Relaxed structures: CdAlSbSe

In CdAlSbSe, one Sb atom in 16 was replaced by Sn or Bi. All runs used one cell of 64 atoms, in which the atoms and the lattice relaxed.

Sn substituting for Sb in CdAlSbSe (R3m), 1 in 16, spin-polarized, relaxed in r2SCAN (our DFT code):
{"group": "R3m", "cell": {"a": 17.374, "c": 21.328}, "sites": [["Al", "3a", 0, 0, 0.0051], ["Al", "9b", 0.0826, 0.1652, 0.6728], ["Al", "9b", 0.1667, 0.3334, 0.3384], ["Al", "9b", 0.167, 0.0835, 0.338], ["Al", "18c", 0.0002, 0.2499, 0.0052], ["Cd", "3a", 0, 0, 0.5024], ["Cd", "9b", 0.0834, 0.1669, 0.1665], ["Cd", "9b", 0.1666, 0.0833, 0.8332], ["Cd", "9b", 0.1671, 0.3341, 0.8333], ["Cd", "18c", 0.0846, 0.4176, 0.1666], ["Sb", "9b", "1/12", 0.1667, 0.2968], ["Sb", "9b", 0.1667, 0.3334, 0.9634], ["Sb", "9b", 0.1668, 0.0834, 0.9638], ["Sb", "18c", 0.0002, 0.25, 0.6305], ["Se", "3a", 0, 0, 0.119], ["Se", "9b", 0.0001, 0.5001, 0.1191], ["Se", "9b", 0.0839, 0.1678, 0.7869], ["Se", "9b", 0.1668, 0.0834, 0.4513], ["Se", "18c", 0.0003, 0.2503, 0.119], ["Sn", "3a", 0, 0, 0.6296]]}

Sn substituting for Sb in CdAlSbSe (R3m), 1 in 16, spin-polarized, relaxed in PBEsol (our DFT code):
{"group": "R3m", "cell": {"a": 17.285, "c": 21.168}, "sites": [["Al", "3a", 0, 0, 0.7449], ["Al", "9b", 0.0002, 0.5001, 0.745], ["Al", "9b", 0.0835, 0.167, 0.4119], ["Al", "9b", 0.1648, 0.0824, 0.0773], ["Al", "18c", 0.0835, 0.4167, 0.4115], ["Cd", "3a", 0, 0, 0.2484], ["Cd", "9b", 0.0008, 0.5004, 0.2505], ["Cd", "9b", 0.0833, 0.1666, 0.9173], ["Cd", "9b", 0.1668, 0.0834, 0.5839], ["Cd", "18c", 0.0003, 0.2492, 0.2505], ["Sb", "9b", 0.0001, 0.5, 0.1203], ["Sb", "9b", 0.0834, 0.1668, 0.7866], ["Sb", "9b", 0.1667, 0.0833, 0.4535], ["Sb", "18c", 0.0837, 0.4166, 0.7866], ["Se", "3a", 0, 0, 0.6301], ["Se", "9b", 0.0834, 0.1668, 0.2977], ["Se", "9b", 0.1667, 0.3334, 0.9634], ["Se", "9b", 0.1678, 0.0839, 0.9623], ["Se", "18c", 0.0833, 0.4163, 0.2967], ["Sn", "3a", 0, 0, 0.121]]}

Sn substituting for Sb in CdAlSbSe (R3m), 1 in 16, spin-polarized, relaxed in HSE06 (VASP):
{"group": "R3m", "cell": {"a": 17.381, "c": 21.325}, "sites": [["Al", "3a", 0, 0, 0.0052], ["Al", "9b", 0, 0.5, 0.0051], ["Al", "9b", 0.0828, 0.1656, 0.6731], ["Al", "9b", 0.167, 0.0835, 0.3379], ["Al", "18c", 0.0001, 0.2499, 0.0053], ["Cd", "3a", 0, 0, 0.5011], ["Cd", "9b", 0.0834, 0.1669, 0.1665], ["Cd", "9b", 0.1668, 0.0834, 0.8333], ["Cd", "9b", 0.167, 0.3341, 0.8333], ["Cd", "18c", 0.0845, 0.4175, 0.1665], ["Sb", "9b", 0.0833, 0.1667, 0.297], ["Sb", "9b", 0.1667, 0.3334, 0.9637], ["Sb", "9b", 0.1668, 0.0834, 0.9641], ["Sb", "18c", 0.0001, 0.2499, 0.6307], ["Se", "3a", 0, 0, 0.119], ["Se", "9b", 0.0001, 0.5, 0.119], ["Se", "9b", 0.0838, 0.1677, 0.7869], ["Se", "9b", 0.167, 0.0835, 0.4511], ["Se", "18c", 0.0002, 0.2503, 0.119], ["Sn", "3a", 0, 0, 0.6289]]}

Bi substituting for Sb in CdAlSbSe (R3m), 1 in 16, relaxed in r2SCAN (our DFT code):
{"group": "R3m", "cell": {"a": 17.418, "c": 21.258}, "sites": [["Al", "3a", 0, 0, 0.9952], ["Al", "9b", 0.0835, 0.167, 0.6622], ["Al", "9b", 0.1667, 0.3334, 0.3284], ["Al", "9b", 0.1695, 0.0848, 0.3278], ["Al", "18c", 0.0838, 0.4167, 0.6618], ["Bi", "3a", 0, 0, 0.3703], ["Cd", "3a", 0, 0, 0.5036], ["Cd", "9b", 0.0005, 0.5002, 0.5], ["Cd", "9b", 0.0834, 0.1668, 0.1666], ["Cd", "9b", 0.1666, 0.0833, 0.8333], ["Cd", "18c", 0.0832, 0.4165, 0.1666], ["Sb", "9b", 0.0833, 0.1666, 0.0358], ["Sb", "9b", 0.1666, 0.0833, 0.7026], ["Sb", "9b", 0.1667, 0.3334, 0.7027], ["Sb", "18c", 0.0001, 0.2508, 0.3692], ["Se", "3a", 0, 0, 0.8808], ["Se", "9b", 0.0838, 0.1677, 0.5479], ["Se", "9b", 0.1667, 0.3334, 0.214], ["Se", "9b", 0.1672, 0.0836, 0.2136], ["Se", "18c", 0.0835, 0.4167, 0.5474]]}

Bi substituting for Sb in CdAlSbSe (R3m), 1 in 16, relaxed in PBEsol (our DFT code):
{"group": "R3m", "cell": {"a": 17.334, "c": 21.095}, "sites": [["Al", "3a", 0, 0, 0.9952], ["Al", "9b", 0.0835, 0.167, 0.6623], ["Al", "9b", 0.1667, 0.3334, 0.3285], ["Al", "9b", 0.1696, 0.0848, 0.3278], ["Al", "18c", 0.0838, 0.4167, 0.6619], ["Bi", "3a", 0, 0, 0.3707], ["Cd", "3a", 0, 0, 0.5043], ["Cd", "9b", 0.0004, 0.5002, 0.5005], ["Cd", "9b", 0.0834, 0.1668, 0.1671], ["Cd", "9b", 0.1666, 0.0833, 0.8338], ["Cd", "18c", 0.0832, 0.4165, 0.1671], ["Sb", "9b", 0.0833, 0.1666, 0.0362], ["Sb", "9b", 0.1666, 0.0833, 0.7029], ["Sb", "9b", 0.1667, 0.3334, 0.7031], ["Sb", "18c", 0.0001, 0.2508, 0.3696], ["Se", "3a", 0, 0, 0.8798], ["Se", "9b", 0.0839, 0.1677, 0.547], ["Se", "9b", 0.1667, 0.3333, 0.2131], ["Se", "9b", 0.1672, 0.0836, 0.2126], ["Se", "18c", 0.0835, 0.4167, 0.5465]]}

Bi substituting for Sb in CdAlSbSe (R3m), 1 in 16, relaxed in HSE06 (VASP):
{"group": "R3m", "cell": {"a": 17.422, "c": 21.257}, "sites": [["Al", "3a", 0, 0, 0.9951], ["Al", "9b", 0.0835, 0.167, 0.6621], ["Al", "9b", 0.1667, 0.3334, 0.3284], ["Al", "9b", 0.1694, 0.0847, 0.3278], ["Al", "18c", 0.0837, 0.4167, 0.6617], ["Bi", "3a", 0, 0, 0.37], ["Cd", "3a", 0, 0, 0.5035], ["Cd", "9b", 0.0004, 0.5002, 0.5001], ["Cd", "9b", 0.0834, 0.1668, 0.1667], ["Cd", "9b", 0.1666, 0.0833, 0.8334], ["Cd", "18c", 0.0832, 0.4165, 0.1667], ["Sb", "9b", 0.0833, 0.1666, 0.0357], ["Sb", "9b", 0.1666, 0.0833, 0.7025], ["Sb", "9b", 0.1667, 0.3334, 0.7026], ["Sb", "18c", 0, 0.2507, 0.369], ["Se", "3a", 0, 0, 0.8809], ["Se", "9b", 0.0838, 0.1676, 0.548], ["Se", "9b", 0.1667, 0.3334, 0.2141], ["Se", "9b", 0.1672, 0.0836, 0.2137], ["Se", "18c", 0.0835, 0.4167, 0.5475]]}
